Relaxed structures: Fm-3m CaO(100) on Fm-3m Li2O(111)

5 cells of CaO(100) on 6 of Li2O(111), with [011] along [10-1]; the film is strained by −1.0% and −4.8% in the plane and +1.6% along its normal. The learned potential PET-MAD placed the film on the substrate, for up to three pairs of terminations. DFT then relaxed up to 6 Å on each side of the interface, with the rest of the substrate held and the rest of the film rigid, and the same atoms of each slab alone.

The interface (40 Ca, 84 Li and 82 O atoms), relaxed in r2SCAN+rVV10:
206
Lattice="3.2277 0 0 0 16.7718 0 0 0 50.4" pbc="T T F"
Li 0.002 1.861 7.146
Li 1.616 4.657 7.146
Li 0.002 7.452 7.146
Li 1.616 10.247 7.146
Li 0.002 13.042 7.146
Li 1.616 15.838 7.146
O 0.003 -0.001 7.773
O 1.616 2.794 7.773
O 0.003 5.589 7.773
O 1.616 8.385 7.773
O 0.003 11.18 7.773
O 1.616 13.975 7.773
Li 1.618 0.932 8.432
Li 0.004 3.727 8.432
Li 1.618 6.522 8.432
Li 0.004 9.318 8.432
Li 1.618 12.113 8.432
Li 0.004 14.908 8.432
Li 1.614 2.793 9.744
Li 0 5.588 9.744
Li 1.614 8.383 9.744
Li 0 11.179 9.744
Li 1.614 13.974 9.744
Li 0 16.769 9.744
O 1.619 0.931 10.401
O 0.005 3.727 10.401
O 1.619 6.522 10.401
O 0.005 9.317 10.401
O 1.619 12.112 10.401
O 0.005 14.908 10.401
Li 0.001 1.862 11.047
Li 1.615 4.657 11.047
Li 0.001 7.452 11.047
Li 1.615 10.248 11.047
Li 0.001 13.043 11.047
Li 1.615 15.838 11.047
Li 1.614 0.932 12.353
Li 0 3.727 12.353
Li 1.614 6.522 12.353
Li 0 9.318 12.353
Li 1.614 12.113 12.353
Li 0 14.908 12.353
O 0 1.863 13.012
O 1.614 4.659 13.012
O 0 7.454 13.012
O 1.614 10.249 13.012
O 0 13.045 13.012
O 1.614 15.84 13.012
Li 0 0 13.671
Li 1.614 2.795 13.671
Li 0 5.591 13.671
Li 1.614 8.386 13.671
Li 0 11.181 13.671
Li 1.614 13.976 13.671
Li 0 1.863 14.988
Li 1.614 4.659 14.988
Li 0 7.454 14.988
Li 1.614 10.249 14.988
Li 0 13.045 14.988
Li 1.614 15.84 14.988
O 0 0 15.647
O 1.614 2.795 15.647
O 0 5.591 15.647
O 1.614 8.386 15.647
O 0 11.181 15.647
O 1.614 13.976 15.647
Li 1.614 0.932 16.306
Li 0 3.727 16.306
Li 1.614 6.522 16.306
Li 0 9.318 16.306
Li 1.614 12.113 16.306
Li 0 14.908 16.306
Li 0 0 17.624
Li 1.614 2.795 17.624
Li 0 5.591 17.624
Li 1.614 8.386 17.624
Li 0 11.181 17.624
Li 1.614 13.976 17.624
O 1.614 0.932 18.283
O 0 3.727 18.283
O 1.614 6.522 18.283
O 0 9.318 18.283
O 1.614 12.113 18.283
O 0 14.908 18.283
Li 0 1.863 18.941
Li 1.614 4.659 18.941
Li 0 7.454 18.941
Li 1.614 10.249 18.941
Li 0 13.045 18.941
Li 1.614 15.84 18.941
Li 1.63 6.507 20.204
Li 0 9.349 20.197
Li 1.609 0.9 20.329
Li 3.218 3.7 20.267
Li 1.609 12.143 20.266
Li 0.004 14.916 20.357
O 0.012 7.444 20.807
O 1.604 10.258 20.844
O 1.631 4.644 20.912
O 3.204 1.872 21.006
O 0.005 13.04 20.971
O 1.612 15.846 21.049
Li 1.618 8.4 21.404
Li 0.043 5.593 21.509
Li 3.21 11.175 21.539
Li 1.569 2.77 21.62
Li 1.627 13.946 21.713
Li 3.225 0.028 21.751
Li 3.21 7.489 22.659
Li 1.768 4.633 22.838
Li 1.609 10.2 22.762
Li 3.208 12.908 23.023
Li 3.126 2.048 23.092
Li 1.662 15.845 23.103
O 1.652 8.382 23.295
O 3.194 5.752 23.468
O 3.14 11.001 23.508
O 1.584 2.93 23.72
O 1.72 13.804 23.75
O 3.147 16.76 23.808
Li 1.545 6.663 23.867
Li 0.075 9.152 23.938
Li 1.403 11.753 24.344
Li 1.286 1.137 24.449
Li 0.266 14.789 24.424
Li 0.438 4.279 24.464
Ca 2.385 3.028 26.35
Ca 2.41 13.197 26.349
Ca 2.476 16.497 26.339
O 0.852 1.385 26.419
O 0.805 4.734 26.352
Ca 2.479 6.449 26.388
O 0.816 8.128 26.425
Ca 2.444 9.821 26.406
O 0.881 11.502 26.388
O 0.775 14.843 26.428
Ca 0.824 1.396 28.783
O 2.434 3.086 28.768
Ca 0.823 4.746 28.768
O 2.443 6.433 28.758
Ca 0.83 8.123 28.785
O 2.443 9.804 28.772
Ca 0.828 11.498 28.777
O 2.437 13.157 28.781
Ca 0.823 14.839 28.783
O 2.44 16.508 28.794
O 0.826 1.412 31.201
Ca 2.44 3.089 31.201
O 0.826 4.766 31.201
Ca 2.44 6.443 31.201
O 0.826 8.12 31.201
Ca 2.44 9.798 31.201
O 0.826 11.475 31.201
Ca 2.44 13.152 31.201
O 0.826 14.829 31.201
Ca 2.44 16.506 31.201
Ca 0.826 1.412 33.636
O 2.44 3.089 33.636
Ca 0.826 4.766 33.636
O 2.44 6.443 33.636
Ca 0.826 8.12 33.636
O 2.44 9.798 33.636
Ca 0.826 11.475 33.636
O 2.44 13.152 33.636
Ca 0.826 14.829 33.636
O 2.44 16.506 33.636
O 0.826 1.412 36.072
Ca 2.44 3.089 36.072
O 0.826 4.766 36.072
Ca 2.44 6.443 36.072
O 0.826 8.12 36.072
Ca 2.44 9.798 36.072
O 0.826 11.475 36.072
Ca 2.44 13.152 36.072
O 0.826 14.829 36.072
Ca 2.44 16.506 36.072
Ca 0.826 1.412 38.507
O 2.44 3.089 38.507
Ca 0.826 4.766 38.507
O 2.44 6.443 38.507
Ca 0.826 8.12 38.507
O 2.44 9.798 38.507
Ca 0.826 11.475 38.507
O 2.44 13.152 38.507
Ca 0.826 14.829 38.507
O 2.44 16.506 38.507
O 0.826 1.411 40.918
Ca 2.444 3.09 40.933
O 0.826 4.766 40.918
Ca 2.444 6.444 40.933
O 0.826 8.12 40.918
Ca 2.444 9.798 40.933
O 0.826 11.474 40.918
Ca 2.444 13.153 40.933
O 0.826 14.829 40.918
Ca 2.444 16.507 40.933
Ca 0.827 1.409 43.346
O 2.44 3.086 43.303
Ca 0.827 4.763 43.346
O 2.44 6.44 43.303
Ca 0.827 8.118 43.346
O 2.44 9.795 43.303
Ca 0.827 11.472 43.346
O 2.44 13.149 43.303
Ca 0.827 14.826 43.346
O 2.44 16.503 43.303

The strained slab of Fm-3m CaO(100) alone (40 Ca and 40 O atoms), relaxed in r2SCAN+rVV10:
80
Lattice="3.2277 0 0 0 16.7718 0 0 0 30.24" pbc="T T F"
Ca 2.442 3.075 6.642
Ca 2.442 6.429 6.643
Ca 2.442 9.784 6.642
Ca 2.442 13.138 6.642
Ca 2.443 16.492 6.642
O 0.828 1.397 6.669
O 0.828 4.752 6.669
O 0.828 8.106 6.669
O 0.828 11.461 6.669
O 0.829 14.815 6.669
Ca 0.828 1.398 9.044
O 2.442 3.075 9.033
Ca 0.828 4.752 9.044
O 2.442 6.43 9.033
Ca 0.828 8.107 9.044
O 2.442 9.784 9.033
Ca 0.828 11.461 9.044
O 2.442 13.138 9.033
Ca 0.828 14.816 9.044
O 2.442 16.493 9.033
O 0.828 1.399 11.464
Ca 2.442 3.076 11.464
O 0.828 4.753 11.464
Ca 2.442 6.43 11.464
O 0.828 8.108 11.464
Ca 2.442 9.785 11.464
O 0.828 11.462 11.464
Ca 2.442 13.139 11.464
O 0.828 14.816 11.464
Ca 2.442 16.494 11.464
Ca 0.828 1.399 13.9
O 2.442 3.076 13.9
Ca 0.828 4.753 13.9
O 2.442 6.43 13.9
Ca 0.828 8.108 13.9
O 2.442 9.785 13.9
Ca 0.828 11.462 13.9
O 2.442 13.139 13.9
Ca 0.828 14.816 13.9
O 2.442 16.494 13.9
O 0.828 1.399 16.335
Ca 2.442 3.076 16.335
O 0.828 4.753 16.335
Ca 2.442 6.43 16.335
O 0.828 8.108 16.335
Ca 2.442 9.785 16.335
O 0.828 11.462 16.335
Ca 2.442 13.139 16.335
O 0.828 14.816 16.335
Ca 2.442 16.494 16.335
Ca 0.828 1.399 18.771
O 2.442 3.076 18.771
Ca 0.828 4.753 18.771
O 2.442 6.43 18.771
Ca 0.828 8.108 18.771
O 2.442 9.785 18.771
Ca 0.828 11.462 18.771
O 2.442 13.139 18.771
Ca 0.828 14.816 18.771
O 2.442 16.494 18.771
O 0.828 1.399 21.182
Ca 2.446 3.077 21.196
O 0.828 4.753 21.182
Ca 2.446 6.431 21.196
O 0.828 8.107 21.182
Ca 2.446 9.786 21.196
O 0.828 11.462 21.182
Ca 2.446 13.14 21.196
O 0.828 14.816 21.182
Ca 2.446 16.494 21.196
Ca 0.829 1.396 23.61
O 2.442 3.073 23.567
Ca 0.829 4.75 23.61
O 2.442 6.428 23.567
Ca 0.829 8.105 23.61
O 2.442 9.782 23.567
Ca 0.829 11.459 23.61
O 2.442 13.136 23.567
Ca 0.829 14.814 23.61
O 2.442 16.491 23.567
